Relaxed surfaces of Pd2GaAlTe6Os4As4 (P-1)

Miller indices refer to the conventional cell with roughly a = 19.3 Å, b = 6.4 Å, c = 6.5 Å, alpha = 90.0°, beta = 115.0°, gamma = 90.0°. A slab's termination, or an adsorbate's site, needn't be the most stable one. Unless it was free, the lattice is the bulk crystal's, which may come from another functional.

A (100) slab with CO added as an adsorbate (Al2As8CGa2OOs8Pd4Te12), relaxed in r2SCAN+rVV10 with the first 18 atoms held:
38
Lattice="6.3596 0 0 0.0023 6.4769 0 0 0 30.3348" pbc="T T F"
Te 2.582 1.894 5.495
Te 0.507 5.126 5.5
Pd 0.205 0.861 6.93
Pd 2.974 4.075 6.917
Ga 2.527 0.003 7.21
Al 0.709 3.238 7.224
As 5.437 0.164 8.938
As 4.113 3.402 8.942
Os 6.253 2.384 9.35
Os 3.29 5.626 9.348
Te 2.368 1.602 10.045
Te 0.813 4.837 10.039
Te 5.558 2.418 11.926
Te 3.983 5.655 11.92
Os 3.122 1.618 12.653
Os 0.06 4.858 12.651
As 0.917 0.629 13.052
As 2.264 3.868 13.051
As 4.099 0.939 14.783
As 5.445 4.175 14.785
Os 3.237 3.187 15.183
Os 6.305 6.426 15.183
Te 0.799 2.389 15.918
Te 2.382 5.626 15.909
Te 3.979 3.194 17.794
Te 5.555 6.446 17.789
Os 0.07 2.411 18.488
Os 3.088 5.667 18.474
As 2.227 1.402 18.906
As 0.933 4.629 18.875
Al 5.562 1.498 20.633
Ga 3.949 4.831 20.562
Pd 6.218 3.957 20.903
Pd 3.117 0.666 21.084
Te 0.509 6.263 22.094
Te 3.92 2.969 22.34
C 3.55 6.348 22.85
O 3.623 6.154 23.971

A (100) slab with CO added as an adsorbate (Al2As8CGa2OOs8Pd4Te12), relaxed in HSE06+D4 with the first 18 atoms held:
38
Lattice="6.3596 0 0 0.0023 6.4769 0 0 0 30.3348" pbc="T T F"
Te 2.582 1.894 5.495
Te 0.507 5.126 5.5
Pd 0.205 0.861 6.93
Pd 2.974 4.075 6.917
Ga 2.527 0.003 7.21
Al 0.709 3.238 7.224
As 5.437 0.164 8.938
As 4.113 3.402 8.942
Os 6.253 2.384 9.35
Os 3.29 5.626 9.348
Te 2.368 1.602 10.045
Te 0.813 4.837 10.039
Te 5.558 2.418 11.926
Te 3.983 5.655 11.92
Os 3.122 1.618 12.653
Os 0.06 4.858 12.651
As 0.917 0.629 13.052
As 2.264 3.868 13.051
As 4.094 0.916 14.758
As 5.449 4.153 14.758
Os 3.236 3.167 15.148
Os 6.305 6.405 15.148
Te 0.792 2.371 15.842
Te 2.389 5.607 15.838
Te 3.973 3.188 17.721
Te 5.562 6.437 17.715
Os 0.069 2.408 18.375
Os 3.092 5.666 18.37
As 2.229 1.398 18.78
As 0.93 4.625 18.759
Ga 3.954 4.819 20.442
Al 5.541 1.483 20.48
Pd 6.231 3.928 20.779
Pd 3.091 0.658 20.95
Te 0.491 6.251 21.907
Te 3.93 2.94 22.181
C 3.541 6.327 22.706
O 3.628 6.125 23.815
